Relaxed structures: TiAl3

The amount of Ta in TiAl3 was varied, by putting it in place of one Al atom (site 5 of 5) in cells of 32 and 16 atoms. In each cell the atoms and the lattice relaxed.

Ta substituting for Al (site 5 of 5) in TiAl3 (I4/mmm), 4.17% Ta, relaxed in r2SCAN:
32
Lattice="-3.8719 3.8815 0 -3.8718 -3.8814 0 1.9359 1.9407 16.7641" pbc="T T T"
Al -3.872 -1.941 0.018
Al -5.808 0 0.004
Al -1.936 0 0.004
Ti -3.872 0.007 1.959
Ti -3.872 3.874 1.959
Al -5.797 1.941 2.095
Al -1.947 1.941 2.095
Ta -3.872 1.941 4.132
Al -3.872 -1.941 4.153
Al -5.808 0 4.151
Al -1.936 0 4.151
Al -3.872 0.022 6.239
Al -3.872 3.86 6.239
Ti -5.794 1.941 6.255
Ti -1.95 1.94 6.255
Al -3.872 -1.941 8.37
Al -1.936 0 8.377
Al -3.872 1.941 8.403
Al -1.936 3.881 8.379
Ti -3.871 -0.005 10.52
Ti 0 0.005 10.52
Al -5.806 1.941 10.485
Al -1.937 1.941 10.485
Al -1.936 0 12.629
Al -3.872 1.941 12.623
Al 0 1.941 12.624
Al -1.936 3.881 12.624
Al -3.874 -0.001 14.67
Al -3.87 3.882 14.67
Ti -1.935 -1.936 14.815
Ti -1.937 1.936 14.815
Al -1.936 3.881 16.746

Ta substituting for Al (site 5 of 5) in TiAl3 (I4/mmm), 4.17% Ta, relaxed in PBEsol:
32
Lattice="-3.8613 3.8722 0 -3.8612 -3.8721 0 1.9306 1.9361 16.739" pbc="T T T"
Al -3.861 -1.936 0.021
Al -5.792 0 0.007
Al -1.931 0 0.008
Ti -3.861 0.009 1.96
Ti -3.861 3.863 1.96
Al -5.78 1.936 2.092
Al -1.943 1.936 2.092
Al -3.861 -1.936 4.147
Al -5.792 0 4.144
Al -1.931 0 4.144
Ta -3.861 1.936 4.127
Al -3.861 0.021 6.226
Ti -5.775 1.937 6.24
Ti -1.947 1.936 6.24
Al -3.861 3.851 6.226
Al -3.861 -1.936 8.357
Al -5.792 0 8.364
Al -1.931 0 8.362
Al -3.861 1.936 8.389
Ti -3.861 -0.005 10.502
Ti 0 0.005 10.502
Al -5.791 1.936 10.468
Al -1.932 1.936 10.468
Al -1.931 0 12.608
Al -3.861 1.936 12.603
Al 0 1.936 12.604
Al -1.931 3.872 12.603
Al -3.863 -0.001 14.652
Al -3.859 3.873 14.652
Ti -1.93 -1.931 14.795
Ti -1.932 1.931 14.795
Al -1.931 3.872 16.723

Ta substituting for Al (site 5 of 5) in TiAl3 (I4/mmm), 4.17% Ta, relaxed in HSE06:
32
Lattice="-3.8704 3.8784 0 -3.8702 -3.8782 0 1.9351 1.9391 16.7959" pbc="T T T"
Al -3.87 -1.939 0.023
Al -5.805 0 0.006
Al -1.935 0 0.006
Ti -3.87 0.009 1.958
Ti -3.871 3.869 1.958
Al -5.794 1.939 2.103
Al -1.947 1.939 2.103
Ta -3.87 1.939 4.134
Al -3.87 -1.939 4.165
Al -5.805 0 4.161
Al -1.935 0 4.162
Al -3.87 0.025 6.239
Al -3.87 3.853 6.239
Ti -5.785 1.94 6.259
Ti -1.955 1.939 6.259
Al -3.87 -1.939 8.377
Al -5.805 0 8.389
Al -1.935 0 8.388
Al -3.87 1.939 8.414
Ti -3.87 -0.007 10.541
Ti 0 0.007 10.541
Al -5.803 1.939 10.503
Al -1.938 1.939 10.503
Al -3.87 1.939 12.65
Al 0 1.939 12.649
Al -1.935 0 12.659
Al -1.935 3.878 12.653
Al -3.872 -0.001 14.705
Al -3.868 3.879 14.705
Ti -1.934 -1.934 14.852
Ti -1.936 1.935 14.852
Al -1.935 3.878 16.78

Ta substituting for Al (site 5 of 5) in TiAl3 (I4/mmm), 8.33% Ta, relaxed in r2SCAN:
16
Lattice="0 -3.8888 0 -3.88 0 0 1.94 -1.9444 -16.7626" pbc="T T T"
Ti -1.94 -1.944 -14.825
Al 0 -3.889 -14.678
Ta -1.94 -3.889 -12.627
Al 0 -1.944 -12.619
Ti 0 -3.889 -10.497
Al -1.94 -1.944 -10.537
Al -1.94 -3.889 -8.355
Al 0 -1.944 -8.368
Al 0 -3.889 -6.265
Ti -1.94 -1.944 -6.232
Al -1.94 -3.889 -4.136
Al 0 -1.944 -4.131
Al -1.94 -1.944 -2.108
Ti 0 -3.889 -1.943
Al -1.94 -3.889 -0.007
Al 0 -1.944 -0.012

Ta substituting for Al (site 5 of 5) in TiAl3 (I4/mmm), 8.33% Ta, relaxed in PBEsol:
16
Lattice="0 -3.876 0 -3.8672 0 0 1.9336 -1.938 -16.7434" pbc="T T T"
Ti -1.934 -1.938 -14.803
Al 0 -3.876 -14.657
Ta -1.934 -3.876 -12.614
Al 0 -1.938 -12.605
Ti 0 -3.876 -10.492
Al -1.934 -1.938 -10.531
Al 0 -1.938 -8.363
Al -1.934 -3.876 -8.346
Al 0 -3.876 -6.259
Ti -1.934 -1.938 -6.226
Al -1.934 -3.876 -4.132
Al 0 -1.938 -4.128
Al -1.934 -1.938 -2.099
Ti 0 -3.876 -1.938
Al 0 -1.938 -0.01
Al -1.934 0 -0.002

Ta substituting for Al (site 5 of 5) in TiAl3 (I4/mmm), 8.33% Ta, relaxed in HSE06:
16
Lattice="0 -3.8878 0 -3.8794 0 0 1.9397 -1.9439 -16.7725" pbc="T T T"
Ti -1.94 -1.944 -14.834
Al 0 -3.888 -14.682
Ta -1.94 -3.888 -12.635
Al 0 -1.944 -12.626
Al -1.94 -1.944 -10.557
Ti 0 -3.888 -10.515
Al -1.94 -3.888 -8.363
Al 0 -1.944 -8.376
Al 0 -3.888 -6.269
Ti -1.94 -1.944 -6.237
Al -1.94 -3.888 -4.137
Al 0 -1.944 -4.128
Al -1.94 -1.944 -2.104
Ti 0 -3.888 -1.932
Al -1.94 -3.888 -0.004
Al 0 -1.944 -0.008
